Relaxed structures from a DFT study of O at the (21-31) twin boundary in hcp Ru

They can include metastable forms and reference structures, such as a clean host or a free molecule. Learned potentials proposed many of the starting structures, and made any amorphous part.

A slab (ORu168, net moment 8.9 μB), relaxed in r2SCAN with the first 24 atoms held:
169
Lattice="8.6692 6.1701 0 -6.474 6.1701 0 0 0 36.56" pbc="T T F"
Ru -3.426 5.297 16.71
Ru 1.621 5.297 16.71
Ru 6.669 5.297 16.71
Ru -2.357 2.965 16.772
Ru 2.691 2.965 16.772
Ru 1.265 9.135 16.772
Ru 0.242 3.263 17.549
Ru -1.184 9.433 17.549
Ru 3.864 9.433 17.549
Ru -5.107 6.9 17.895
Ru -0.059 6.9 17.895
Ru 4.989 6.9 17.895
Ru -2.416 6.271 18.692
Ru 2.632 6.271 18.692
Ru 7.679 6.271 18.692
Ru -1.924 2.556 19.03
Ru 3.123 2.556 19.03
Ru 1.697 8.726 19.03
Ru -0.541 4.71 19.712
Ru 4.506 4.71 19.712
Ru 3.08 10.88 19.712
Ru 0.541 2.297 19.809
Ru -0.885 8.467 19.809
Ru 4.162 8.467 19.809
Ru -5.607 5.982 6.496
Ru -0.56 5.982 6.496
Ru 4.488 5.982 6.496
Ru 0.575 3.577 6.623
Ru -0.851 9.747 6.623
Ru 4.197 9.747 6.623
Ru -1.929 3.942 7.255
Ru 3.119 3.942 7.255
Ru 1.692 10.112 7.255
Ru -0.891 1.532 7.42
Ru -2.317 7.702 7.42
Ru 2.73 7.702 7.42
Ru 1.646 1.753 8.109
Ru 0.22 7.923 8.109
Ru 5.267 7.923 8.109
Ru -3.785 5.566 8.198
Ru 1.262 5.566 8.198
Ru 6.31 5.566 8.198
Ru -1.263 5.819 8.943
Ru 3.785 5.819 8.943
Ru 2.359 11.989 8.943
Ru -0.165 3.412 9.081
Ru -1.591 9.582 9.081
Ru 3.457 9.582 9.081
Ru -2.7 3.725 9.814
Ru 2.347 3.725 9.814
Ru 0.921 9.895 9.814
Ru -3.04 7.487 9.978
Ru 2.007 7.487 9.978
Ru 7.055 7.487 9.978
Ru 0.909 1.616 10.702
Ru -0.517 7.786 10.702
Ru 4.53 7.786 10.702
Ru -4.491 5.386 10.828
Ru 0.557 5.386 10.828
Ru 5.604 5.386 10.828
Ru -1.967 5.672 11.558
Ru 3.081 5.672 11.558
Ru 1.655 11.842 11.558
Ru -0.89 3.261 11.706
Ru 4.158 3.261 11.707
Ru 2.732 9.431 11.707
Ru -3.419 3.569 12.402
Ru 1.629 3.569 12.402
Ru 0.202 9.739 12.402
Ru -3.765 7.316 12.571
Ru 1.283 7.316 12.571
Ru 6.331 7.316 12.571
Ru 0.184 1.43 13.315
Ru -1.242 7.6 13.315
Ru 3.806 7.6 13.315
Ru -5.232 5.206 13.444
Ru -0.184 5.206 13.444
Ru 4.863 5.206 13.444
Ru -2.7 5.505 14.167
Ru 2.348 5.505 14.168
Ru 7.395 5.505 14.167
Ru -1.617 3.085 14.281
Ru 3.431 3.085 14.281
Ru 2.004 9.254 14.281
Ru 0.881 3.383 14.971
Ru -0.545 9.553 14.972
Ru 4.503 9.553 14.971
Ru -4.456 7.174 15.223
Ru 0.591 7.173 15.223
Ru 5.639 7.173 15.223
Ru -0.496 1.285 15.956
Ru -0.884 5.07 16.049
Ru 4.163 5.07 16.049
Ru -1.922 7.455 15.956
Ru 3.125 7.455 15.956
Ru 2.737 11.24 16.049
Ru -3.025 4.407 20.519
Ru 2.023 4.407 20.519
Ru 0.597 10.578 20.518
Ru -4.126 6.787 20.63
Ru 0.922 6.785 20.626
Ru 5.971 6.786 20.627
Ru -0.169 0.356 21.381
Ru -1.597 6.526 21.376
Ru 3.452 6.525 21.378
Ru -1.254 2.75 21.594
Ru 3.793 2.748 21.593
Ru 2.368 8.919 21.593
Ru 1.265 2.454 22.282
Ru -0.161 8.624 22.277
Ru 4.888 8.624 22.279
Ru -4.869 4.861 22.372
Ru 0.176 4.863 22.372
Ru 5.225 4.861 22.371
Ru -2.346 4.566 23.112
Ru 2.7 4.566 23.111
Ru 1.275 10.735 23.112
Ru -3.413 6.968 23.26
Ru 1.635 6.969 23.262
Ru 6.684 6.968 23.263
Ru 0.536 0.504 23.98
Ru -0.89 6.675 23.983
Ru 4.161 6.677 23.979
Ru -0.541 2.925 24.152
Ru -1.962 9.096 24.15
Ru 3.082 9.096 24.152
Ru 1.986 2.621 24.863
Ru 0.564 8.796 24.86
Ru 5.606 8.792 24.864
Ru -4.138 5.033 24.994
Ru 0.906 5.034 24.989
Ru 5.956 5.033 24.991
Ru -1.612 4.743 25.737
Ru 3.437 4.745 25.733
Ru 2.005 10.911 25.73
Ru -2.685 7.142 25.869
Ru 2.366 7.145 25.858
Ru 7.413 7.147 25.865
Ru -5.202 6.844 26.591
Ru -0.167 6.849 26.582
Ru 4.888 6.844 26.585
Ru -1.254 9.263 26.745
Ru 3.796 9.258 26.749
Ru 0.176 3.086 26.75
Ru 2.71 2.792 27.416
Ru -2.338 2.772 27.482
Ru 1.287 8.94 27.473
Ru -3.43 5.182 27.626
Ru 1.617 5.18 27.599
Ru 6.656 5.176 27.62
Ru -0.896 4.928 28.36
Ru 4.127 4.883 28.385
Ru 3.104 7.267 28.445
Ru 2.716 11.097 28.363
Ru -0.521 1.119 28.457
Ru -1.976 7.331 28.473
Ru -4.495 7.069 29.137
Ru 0.559 7.06 29.128
Ru 5.615 7.058 29.153
Ru 0.992 3.298 29.283
Ru -0.46 9.459 29.287
Ru 4.566 9.465 29.3
Ru -1.615 2.946 29.938
Ru 2.026 9.095 29.934
Ru -2.711 5.334 30.071
Ru 7.374 5.347 30.065
Ru 2.274 5.374 30.052
Ru 3.458 2.874 30.154
O 3.673 2.832 31.826

A slab (ORu168, net moment 2.2 μB), relaxed in r2SCAN with the first 24 atoms held:
169
Lattice="8.6692 6.1701 0 -6.474 6.1701 0 0 0 36.56" pbc="T T F"
Ru -3.426 5.297 16.71
Ru 1.621 5.297 16.71
Ru 6.669 5.297 16.71
Ru -2.357 2.965 16.772
Ru 2.691 2.965 16.772
Ru 1.265 9.135 16.772
Ru 0.242 3.263 17.549
Ru -1.184 9.433 17.549
Ru 3.864 9.433 17.549
Ru -5.107 6.9 17.895
Ru -0.059 6.9 17.895
Ru 4.989 6.9 17.895
Ru -2.416 6.271 18.692
Ru 2.632 6.271 18.692
Ru 7.679 6.271 18.692
Ru -1.924 2.556 19.03
Ru 3.123 2.556 19.03
Ru 1.697 8.726 19.03
Ru -0.541 4.71 19.712
Ru 4.506 4.71 19.712
Ru 3.08 10.88 19.712
Ru 0.541 2.297 19.809
Ru -0.885 8.467 19.809
Ru 4.162 8.467 19.809
Ru -5.605 5.985 6.494
Ru -0.561 5.988 6.494
Ru 4.488 5.984 6.496
Ru 0.577 3.571 6.617
Ru -0.858 9.738 6.617
Ru 4.202 9.749 6.622
Ru -1.927 3.945 7.254
Ru 3.119 3.945 7.256
Ru 1.695 10.111 7.256
Ru -0.898 1.529 7.422
Ru -2.327 7.699 7.424
Ru 2.729 7.7 7.419
Ru 1.644 1.751 8.114
Ru 0.22 7.924 8.111
Ru 5.266 7.92 8.11
Ru -3.784 5.565 8.198
Ru 1.262 5.567 8.197
Ru 6.313 5.563 8.196
Ru -1.263 5.819 8.943
Ru 3.785 5.82 8.944
Ru 2.359 11.989 8.943
Ru -0.166 3.413 9.081
Ru -1.593 9.583 9.081
Ru 3.457 9.58 9.081
Ru -2.701 3.725 9.815
Ru 2.345 3.725 9.814
Ru 0.92 9.895 9.814
Ru -3.04 7.487 9.978
Ru 2.008 7.487 9.978
Ru 7.055 7.485 9.976
Ru 0.909 1.616 10.702
Ru -0.517 7.787 10.701
Ru 4.531 7.786 10.703
Ru -4.491 5.386 10.828
Ru 0.557 5.386 10.827
Ru 5.604 5.385 10.828
Ru -1.967 5.671 11.559
Ru 3.081 5.671 11.559
Ru 1.655 11.841 11.559
Ru -0.889 3.26 11.706
Ru 4.158 3.261 11.706
Ru 2.732 9.431 11.706
Ru -3.419 3.568 12.401
Ru 1.629 3.569 12.402
Ru 0.202 9.738 12.402
Ru -3.765 7.316 12.572
Ru 1.283 7.316 12.571
Ru 6.331 7.316 12.572
Ru 0.184 1.429 13.315
Ru -1.242 7.6 13.315
Ru 3.806 7.599 13.315
Ru -5.232 5.206 13.444
Ru -0.185 5.205 13.444
Ru 4.863 5.205 13.444
Ru -2.7 5.505 14.167
Ru 2.347 5.505 14.167
Ru 7.395 5.504 14.168
Ru -1.617 3.085 14.281
Ru 3.431 3.084 14.281
Ru 2.004 9.254 14.281
Ru 0.881 3.383 14.972
Ru -0.545 9.553 14.972
Ru 4.503 9.553 14.972
Ru -4.456 7.173 15.223
Ru 0.592 7.173 15.223
Ru 5.639 7.173 15.223
Ru -0.496 1.285 15.957
Ru -0.884 5.07 16.048
Ru 4.163 5.07 16.049
Ru -1.922 7.455 15.956
Ru 3.125 7.455 15.956
Ru 2.737 11.239 16.049
Ru -3.024 4.408 20.52
Ru 2.024 4.407 20.518
Ru 0.596 10.577 20.519
Ru -4.125 6.786 20.627
Ru 0.923 6.786 20.628
Ru 5.971 6.786 20.627
Ru -0.169 0.355 21.378
Ru -1.596 6.526 21.378
Ru 3.452 6.526 21.378
Ru -1.253 2.748 21.595
Ru 3.795 2.749 21.593
Ru 2.367 8.92 21.591
Ru 1.267 2.453 22.277
Ru -0.16 8.624 22.279
Ru 4.887 8.624 22.277
Ru -4.87 4.862 22.373
Ru 0.178 4.861 22.368
Ru 5.226 4.863 22.371
Ru -2.345 4.566 23.113
Ru 2.701 4.566 23.111
Ru 1.275 10.736 23.111
Ru -3.411 6.969 23.263
Ru 1.637 6.968 23.262
Ru 6.684 6.967 23.261
Ru 0.537 0.503 23.984
Ru -0.887 6.674 23.982
Ru 4.159 6.676 23.984
Ru -0.538 2.924 24.147
Ru -1.964 9.097 24.154
Ru 3.084 9.098 24.15
Ru 1.989 2.626 24.861
Ru 0.565 8.791 24.864
Ru 5.614 8.793 24.856
Ru -4.138 5.03 24.994
Ru 0.911 5.028 24.991
Ru 5.957 5.029 24.991
Ru -1.609 4.74 25.731
Ru 3.431 4.742 25.736
Ru 2.005 10.913 25.731
Ru -2.677 7.146 25.864
Ru 2.364 7.141 25.869
Ru 7.414 7.146 25.871
Ru -5.202 6.849 26.584
Ru -0.159 6.843 26.586
Ru 4.888 6.848 26.581
Ru 0.18 3.084 26.741
Ru -1.252 9.257 26.747
Ru 3.801 9.268 26.737
Ru -2.333 2.773 27.476
Ru 2.709 2.76 27.476
Ru 1.289 8.934 27.478
Ru -3.418 5.171 27.612
Ru 1.614 5.182 27.611
Ru 6.666 5.173 27.616
Ru 4.147 4.939 28.339
Ru -0.892 4.909 28.365
Ru 2.717 11.102 28.359
Ru -0.506 1.132 28.456
Ru -1.953 7.296 28.457
Ru 3.11 7.297 28.462
Ru -4.471 7.013 29.134
Ru 0.575 7.053 29.14
Ru 5.607 7.051 29.131
Ru -0.483 9.461 29.3
Ru 4.566 9.466 29.294
Ru 0.946 3.287 29.369
Ru 3.468 2.982 29.935
Ru 2.023 9.117 29.942
Ru -1.633 2.921 29.957
Ru -2.715 5.347 30.064
Ru 2.308 5.333 30.06
Ru 7.37 5.352 30.067
O 1.972 3.636 31.099

A slab (ORu168, net moment 1.7 μB), relaxed in r2SCAN with the first 24 atoms held:
169
Lattice="8.6692 6.1701 0 -6.474 6.1701 0 0 0 36.56" pbc="T T F"
Ru -3.426 5.297 16.71
Ru 1.621 5.297 16.71
Ru 6.669 5.297 16.71
Ru -2.357 2.965 16.772
Ru 2.691 2.965 16.772
Ru 1.265 9.135 16.772
Ru 0.242 3.263 17.549
Ru -1.184 9.433 17.549
Ru 3.864 9.433 17.549
Ru -5.107 6.9 17.895
Ru -0.059 6.9 17.895
Ru 4.989 6.9 17.895
Ru -2.416 6.271 18.692
Ru 2.632 6.271 18.692
Ru 7.679 6.271 18.692
Ru -1.924 2.556 19.03
Ru 3.123 2.556 19.03
Ru 1.697 8.726 19.03
Ru -0.541 4.71 19.712
Ru 4.506 4.71 19.712
Ru 3.08 10.88 19.712
Ru 0.541 2.297 19.809
Ru -0.885 8.467 19.809
Ru 4.162 8.467 19.809
Ru -5.605 5.985 6.494
Ru -0.561 5.987 6.494
Ru 4.488 5.984 6.496
Ru 0.577 3.571 6.617
Ru -0.858 9.738 6.617
Ru 4.202 9.749 6.622
Ru -1.927 3.945 7.255
Ru 3.12 3.944 7.256
Ru 1.695 10.111 7.257
Ru -0.897 1.529 7.423
Ru -2.326 7.699 7.425
Ru 2.73 7.7 7.419
Ru 1.644 1.752 8.114
Ru 0.22 7.924 8.111
Ru 5.266 7.919 8.11
Ru -3.784 5.565 8.198
Ru 1.263 5.566 8.197
Ru 6.313 5.563 8.196
Ru -1.263 5.819 8.943
Ru 3.785 5.82 8.943
Ru 2.359 11.989 8.942
Ru -0.165 3.413 9.081
Ru -1.592 9.583 9.081
Ru 3.457 9.58 9.081
Ru -2.701 3.724 9.815
Ru 2.346 3.725 9.814
Ru 0.921 9.895 9.814
Ru -3.04 7.486 9.978
Ru 2.008 7.487 9.978
Ru 7.055 7.486 9.977
Ru 0.909 1.616 10.702
Ru -0.517 7.787 10.701
Ru 4.531 7.786 10.703
Ru -4.491 5.386 10.828
Ru 0.557 5.386 10.828
Ru 5.604 5.385 10.828
Ru -1.966 5.671 11.559
Ru 3.081 5.671 11.559
Ru 1.655 11.841 11.558
Ru -0.889 3.26 11.706
Ru 4.158 3.261 11.706
Ru 2.732 9.431 11.706
Ru -3.419 3.568 12.401
Ru 1.629 3.568 12.402
Ru 0.202 9.738 12.402
Ru -3.765 7.316 12.572
Ru 1.283 7.316 12.571
Ru 6.331 7.316 12.572
Ru 0.184 1.429 13.315
Ru -1.242 7.599 13.315
Ru 3.806 7.599 13.315
Ru -5.232 5.205 13.444
Ru -0.185 5.206 13.444
Ru 4.863 5.205 13.444
Ru -2.7 5.505 14.167
Ru 2.348 5.504 14.167
Ru 7.395 5.505 14.168
Ru -1.617 3.085 14.281
Ru 3.431 3.084 14.281
Ru 2.004 9.255 14.281
Ru 0.881 3.383 14.971
Ru -0.545 9.553 14.972
Ru 4.503 9.552 14.972
Ru -4.456 7.173 15.223
Ru 0.592 7.173 15.223
Ru 5.639 7.173 15.223
Ru -0.496 1.285 15.956
Ru -0.884 5.069 16.049
Ru 4.163 5.07 16.049
Ru -1.922 7.455 15.956
Ru 3.125 7.455 15.956
Ru 2.737 11.24 16.049
Ru -3.025 4.407 20.516
Ru 2.024 4.407 20.519
Ru 0.597 10.577 20.518
Ru -4.125 6.786 20.626
Ru 0.923 6.786 20.627
Ru 5.971 6.785 20.628
Ru -0.17 0.356 21.38
Ru -1.596 6.526 21.377
Ru 3.452 6.525 21.378
Ru 3.795 2.75 21.593
Ru -1.254 2.75 21.593
Ru 2.368 8.919 21.593
Ru 1.265 2.456 22.277
Ru -0.159 8.624 22.278
Ru 4.888 8.623 22.28
Ru -4.869 4.86 22.369
Ru 0.18 4.863 22.371
Ru 5.228 4.862 22.371
Ru -2.345 4.567 23.11
Ru 2.704 4.566 23.113
Ru 1.276 10.736 23.111
Ru -3.413 6.968 23.257
Ru 1.636 6.967 23.261
Ru 6.684 6.968 23.263
Ru 0.537 0.503 23.978
Ru -0.889 6.674 23.981
Ru 4.16 6.675 23.981
Ru -0.537 2.926 24.153
Ru -1.965 9.096 24.153
Ru 3.083 9.096 24.154
Ru 1.989 2.62 24.866
Ru 0.565 8.794 24.86
Ru 5.611 8.792 24.865
Ru -4.138 5.03 24.989
Ru 0.91 5.032 24.99
Ru 5.958 5.033 24.99
Ru -1.614 4.74 25.73
Ru 3.435 4.738 25.738
Ru 2.009 10.911 25.733
Ru 2.372 7.145 25.862
Ru 7.417 7.147 25.869
Ru -2.69 7.151 25.862
Ru -5.203 6.841 26.574
Ru -0.15 6.845 26.574
Ru 4.897 6.849 26.584
Ru -1.25 9.26 26.748
Ru 0.176 3.088 26.75
Ru 3.801 9.257 26.756
Ru -2.333 2.769 27.487
Ru 2.706 2.775 27.488
Ru 1.289 8.941 27.485
Ru -3.437 5.177 27.615
Ru 1.627 5.179 27.609
Ru 6.663 5.182 27.621
Ru -0.904 4.923 28.35
Ru 4.15 4.914 28.368
Ru -1.934 7.266 28.384
Ru 2.71 11.086 28.362
Ru -0.503 1.117 28.454
Ru 3.108 7.278 28.453
Ru 0.573 7.048 29.134
Ru 5.615 7.068 29.149
Ru -4.526 7.06 29.186
Ru 0.94 3.343 29.307
Ru -0.496 9.459 29.308
Ru 4.574 9.472 29.304
Ru 2.013 9.088 29.945
Ru 3.474 2.807 29.989
Ru -1.62 2.979 29.951
Ru 2.345 5.31 30.056
Ru 7.36 5.335 30.068
Ru -2.703 5.409 30.073
O -3.401 7.095 30.868
